Relaxed crystal structures

NiIr7N16 (P1), relaxed in r2SCAN:
{"group": "P1", "cell": {"a": 6.842, "b": 5.725, "c": 6.85, "alpha": 114.47, "beta": 89.61, "gamma": 65.46}, "sites": [["Ni", "1a", 0.4935, 0.7612, 0.5067], ["Ir", "1a", 0.0073, 0.2203, 0.993], ["Ir", "1a", 0.0014, 0.7215, 0.4969], ["Ir", "1a", 0.4943, 0.2777, 0.0057], ["Ir", "1a", 0.9929, 0.7764, 0.0073], ["Ir", "1a", 0.5062, 0.2355, 0.494], ["Ir", "1a", 0.5051, 0.7215, 0.9976], ["Ir", "1a", 0.9984, 0.2745, 0.5045], ["N", "1a", 0.7601, 0.2054, 0.1472], ["N", "1a", 0.7303, 0.8088, 0.3625], ["N", "1a", 0.1437, 0.2996, 0.2583], ["N", "1a", 0.3593, 0.6948, 0.2466], ["N", "1a", 0.1266, 0.8369, 0.293], ["N", "1a", 0.3773, 0.1611, 0.2108], ["N", "1a", 0.2858, 0.6605, 0.6256], ["N", "1a", 0.2185, 0.3256, 0.8664], ["N", "1a", 0.2724, 0.1893, 0.6371], ["N", "1a", 0.2411, 0.8006, 0.8528], ["N", "1a", 0.6432, 0.303, 0.7585], ["N", "1a", 0.8514, 0.6984, 0.7413], ["N", "1a", 0.6196, 0.8358, 0.7878], ["N", "1a", 0.8766, 0.1586, 0.7105], ["N", "1a", 0.7839, 0.6614, 0.1326], ["N", "1a", 0.7163, 0.3385, 0.374]]}

AgIr7N16 (P1), relaxed in r2SCAN:
{"group": "P1", "cell": {"a": 6.929, "b": 5.819, "c": 6.915, "alpha": 114.73, "beta": 89.84, "gamma": 65.29}, "sites": [["Ag", "1a", 0.4963, 0.7594, 0.5097], ["Ir", "1a", 0.0061, 0.2265, 0.9945], ["Ir", "1a", 0.0003, 0.7227, 0.4997], ["Ir", "1a", 0.4955, 0.2745, 0.0026], ["Ir", "1a", 0.99, 0.773, 0.0108], ["Ir", "1a", 0.5087, 0.2352, 0.4912], ["Ir", "1a", 0.5034, 0.7203, 0.9968], ["Ir", "1a", 0.9991, 0.2733, 0.5045], ["N", "1a", 0.7643, 0.2006, 0.1437], ["N", "1a", 0.7414, 0.8172, 0.3533], ["N", "1a", 0.1436, 0.3009, 0.2591], ["N", "1a", 0.349, 0.6907, 0.2327], ["N", "1a", 0.1241, 0.8344, 0.2897], ["N", "1a", 0.3752, 0.162, 0.2102], ["N", "1a", 0.2704, 0.6501, 0.6372], ["N", "1a", 0.2215, 0.3278, 0.8648], ["N", "1a", 0.2634, 0.2145, 0.644], ["N", "1a", 0.2367, 0.7961, 0.8544], ["N", "1a", 0.645, 0.3019, 0.7575], ["N", "1a", 0.8546, 0.6966, 0.7458], ["N", "1a", 0.6279, 0.8369, 0.8028], ["N", "1a", 0.8767, 0.1597, 0.7111], ["N", "1a", 0.7823, 0.6596, 0.1321], ["N", "1a", 0.73, 0.3064, 0.3629]]}

ZrIr7N16 (P1), relaxed in r2SCAN:
{"group": "P1", "cell": {"a": 6.933, "b": 5.765, "c": 6.99, "alpha": 114.48, "beta": 89.36, "gamma": 65.83}, "sites": [["Zr", "1a", 0.5103, 0.7807, 0.5385], ["Ir", "1a", 0.0078, 0.2216, 0.9929], ["Ir", "1a", -0.0023, 0.7254, 0.4981], ["Ir", "1a", 0.4943, 0.2787, 0.007], ["Ir", "1a", 0.9983, 0.7765, 0.0067], ["Ir", "1a", 0.5031, 0.2414, 0.4915], ["Ir", "1a", 0.5074, 0.7183, 0.9995], ["Ir", "1a", 0.9962, 0.2769, 0.5034], ["N", "1a", 0.7649, 0.1935, 0.1399], ["N", "1a", 0.7362, 0.8047, 0.3468], ["N", "1a", 0.1418, 0.3018, 0.2588], ["N", "1a", 0.3508, 0.6941, 0.2414], ["N", "1a", 0.1227, 0.8365, 0.2878], ["N", "1a", 0.3737, 0.1655, 0.2129], ["N", "1a", 0.2714, 0.6616, 0.6305], ["N", "1a", 0.2115, 0.3373, 0.8715], ["N", "1a", 0.2579, 0.2078, 0.6411], ["N", "1a", 0.2383, 0.7999, 0.8548], ["N", "1a", 0.6437, 0.3041, 0.7593], ["N", "1a", 0.8663, 0.6959, 0.7502], ["N", "1a", 0.6392, 0.8351, 0.8162], ["N", "1a", 0.8754, 0.1612, 0.7106], ["N", "1a", 0.7931, 0.6587, 0.123], ["N", "1a", 0.725, 0.317, 0.3595]]}

NiIr7N16 (P1), relaxed in HSEsol:
{"group": "P1", "cell": {"a": 6.778, "b": 5.634, "c": 6.782, "alpha": 114.35, "beta": 89.52, "gamma": 65.6}, "sites": [["Ni", "1a", 0.4931, 0.7622, 0.5076], ["Ir", "1a", 0.0068, 0.2222, 0.9929], ["Ir", "1a", 0.0015, 0.7214, 0.4962], ["Ir", "1a", 0.495, 0.2777, 0.0045], ["Ir", "1a", 0.9933, 0.7773, 0.0068], ["Ir", "1a", 0.5063, 0.2347, 0.4931], ["Ir", "1a", 0.5046, 0.7214, 0.9969], ["Ir", "1a", 0.9983, 0.2748, 0.5041], ["N", "1a", 0.7612, 0.2047, 0.1461], ["N", "1a", 0.7343, 0.8118, 0.3581], ["N", "1a", 0.1439, 0.3003, 0.2587], ["N", "1a", 0.3582, 0.6953, 0.2449], ["N", "1a", 0.1264, 0.837, 0.291], ["N", "1a", 0.3766, 0.1617, 0.2103], ["N", "1a", 0.2831, 0.6584, 0.6269], ["N", "1a", 0.2207, 0.3231, 0.8651], ["N", "1a", 0.2705, 0.1957, 0.6386], ["N", "1a", 0.24, 0.7999, 0.853], ["N", "1a", 0.6438, 0.3031, 0.7589], ["N", "1a", 0.852, 0.699, 0.7411], ["N", "1a", 0.6206, 0.8367, 0.7886], ["N", "1a", 0.8766, 0.1591, 0.7102], ["N", "1a", 0.7828, 0.66, 0.1317], ["N", "1a", 0.7183, 0.3347, 0.3721]]}

PdIr7N16 (P1), relaxed in r2SCAN:
{"group": "P1", "cell": {"a": 6.883, "b": 5.791, "c": 6.889, "alpha": 114.6, "beta": 89.52, "gamma": 65.36}, "sites": [["Pd", "1a", 0.4936, 0.765, 0.508], ["Ir", "1a", 0.0074, 0.2205, 0.9933], ["Ir", "1a", 0.002, 0.7215, 0.4962], ["Ir", "1a", 0.4943, 0.2778, 0.0053], ["Ir", "1a", 0.9932, 0.7781, 0.007], ["Ir", "1a", 0.5063, 0.2339, 0.494], ["Ir", "1a", 0.5058, 0.7203, 0.9965], ["Ir", "1a", 0.9977, 0.2759, 0.5051], ["N", "1a", 0.7613, 0.2014, 0.1444], ["N", "1a", 0.7374, 0.8113, 0.3575], ["N", "1a", 0.1435, 0.3, 0.2584], ["N", "1a", 0.3536, 0.6942, 0.2383], ["N", "1a", 0.1236, 0.839, 0.2913], ["N", "1a", 0.377, 0.1606, 0.2103], ["N", "1a", 0.2825, 0.6552, 0.6283], ["N", "1a", 0.2143, 0.333, 0.8708], ["N", "1a", 0.2655, 0.2042, 0.6417], ["N", "1a", 0.24, 0.8003, 0.8555], ["N", "1a", 0.6437, 0.3025, 0.7582], ["N", "1a", 0.8553, 0.6982, 0.7425], ["N", "1a", 0.6246, 0.8384, 0.7961], ["N", "1a", 0.8774, 0.158, 0.7097], ["N", "1a", 0.7879, 0.6586, 0.1284], ["N", "1a", 0.7195, 0.3272, 0.3712]]}

HfIr7N16 (P1), relaxed in r2SCAN:
{"group": "P1", "cell": {"a": 6.93, "b": 5.759, "c": 6.975, "alpha": 114.36, "beta": 89.45, "gamma": 65.75}, "sites": [["Hf", "1a", 0.5078, 0.7731, 0.5301], ["Ir", "1a", 0.0076, 0.2215, 0.9932], ["Ir", "1a", -0.0017, 0.7246, 0.4979], ["Ir", "1a", 0.4939, 0.2792, 0.0071], ["Ir", "1a", 0.9969, 0.7768, 0.0064], ["Ir", "1a", 0.5039, 0.2402, 0.4921], ["Ir", "1a", 0.5068, 0.719, 0.999], ["Ir", "1a", 0.997, 0.276, 0.5033], ["N", "1a", 0.7648, 0.1929, 0.1394], ["N", "1a", 0.7359, 0.805, 0.3486], ["N", "1a", 0.142, 0.3015, 0.2588], ["N", "1a", 0.3506, 0.6945, 0.2413], ["N", "1a", 0.1218, 0.8371, 0.2877], ["N", "1a", 0.3741, 0.165, 0.2126], ["N", "1a", 0.2726, 0.6622, 0.6312], ["N", "1a", 0.2116, 0.3376, 0.8728], ["N", "1a", 0.2604, 0.2044, 0.6418], ["N", "1a", 0.2377, 0.7999, 0.8563], ["N", "1a", 0.6437, 0.3042, 0.7593], ["N", "1a", 0.8646, 0.6961, 0.7485], ["N", "1a", 0.6356, 0.8359, 0.8106], ["N", "1a", 0.8754, 0.1608, 0.7109], ["N", "1a", 0.7923, 0.6589, 0.1232], ["N", "1a", 0.7251, 0.3181, 0.3604]]}

AuIr7N16 (P1), relaxed in r2SCAN:
{"group": "P1", "cell": {"a": 6.909, "b": 5.87, "c": 6.904, "alpha": 114.97, "beta": 89.76, "gamma": 65.05}, "sites": [["Au", "1a", 0.4952, 0.7599, 0.5081], ["Ir", "1a", 0.0068, 0.2217, 0.994], ["Ir", "1a", 0.0009, 0.7236, 0.4981], ["Ir", "1a", 0.4937, 0.2771, 0.0051], ["Ir", "1a", 0.9922, 0.7772, 0.0087], ["Ir", "1a", 0.5074, 0.2385, 0.4936], ["Ir", "1a", 0.5053, 0.7225, 0.9975], ["Ir", "1a", 0.9991, 0.2744, 0.5049], ["N", "1a", 0.7631, 0.1999, 0.1425], ["N", "1a", 0.7369, 0.8143, 0.3579], ["N", "1a", 0.1434, 0.301, 0.2594], ["N", "1a", 0.3514, 0.6922, 0.2336], ["N", "1a", 0.1221, 0.8398, 0.2931], ["N", "1a", 0.377, 0.1618, 0.2097], ["N", "1a", 0.2768, 0.6557, 0.633], ["N", "1a", 0.2138, 0.3349, 0.8719], ["N", "1a", 0.2658, 0.2064, 0.6427], ["N", "1a", 0.2374, 0.8017, 0.8581], ["N", "1a", 0.6437, 0.3042, 0.7582], ["N", "1a", 0.8568, 0.6965, 0.7422], ["N", "1a", 0.6261, 0.839, 0.8003], ["N", "1a", 0.8772, 0.1587, 0.7095], ["N", "1a", 0.7874, 0.6585, 0.1286], ["N", "1a", 0.7243, 0.3206, 0.3684]]}

PtIr7N16 (P1), relaxed in r2SCAN:
{"group": "P1", "cell": {"a": 6.882, "b": 5.803, "c": 6.886, "alpha": 114.64, "beta": 89.49, "gamma": 65.34}, "sites": [["Pt", "1a", 0.4937, 0.7686, 0.5078], ["Ir", "1a", 0.0073, 0.2203, 0.9937], ["Ir", "1a", 0.0038, 0.721, 0.4952], ["Ir", "1a", 0.4938, 0.2795, 0.0061], ["Ir", "1a", 0.9931, 0.7793, 0.0071], ["Ir", "1a", 0.5065, 0.2304, 0.4943], ["Ir", "1a", 0.5061, 0.7207, 0.9963], ["Ir", "1a", 0.9966, 0.278, 0.506], ["N", "1a", 0.7604, 0.2007, 0.1437], ["N", "1a", 0.7385, 0.8086, 0.3581], ["N", "1a", 0.1435, 0.3003, 0.2586], ["N", "1a", 0.3553, 0.696, 0.2398], ["N", "1a", 0.1227, 0.8415, 0.2922], ["N", "1a", 0.3777, 0.1596, 0.2097], ["N", "1a", 0.2873, 0.6562, 0.6262], ["N", "1a", 0.2109, 0.3391, 0.8747], ["N", "1a", 0.2634, 0.2032, 0.6425], ["N", "1a", 0.24, 0.8013, 0.8577], ["N", "1a", 0.6437, 0.3022, 0.7584], ["N", "1a", 0.8565, 0.6985, 0.7416], ["N", "1a", 0.6232, 0.84, 0.7936], ["N", "1a", 0.8777, 0.158, 0.7097], ["N", "1a", 0.7899, 0.6582, 0.1261], ["N", "1a", 0.7142, 0.3352, 0.3746]]}
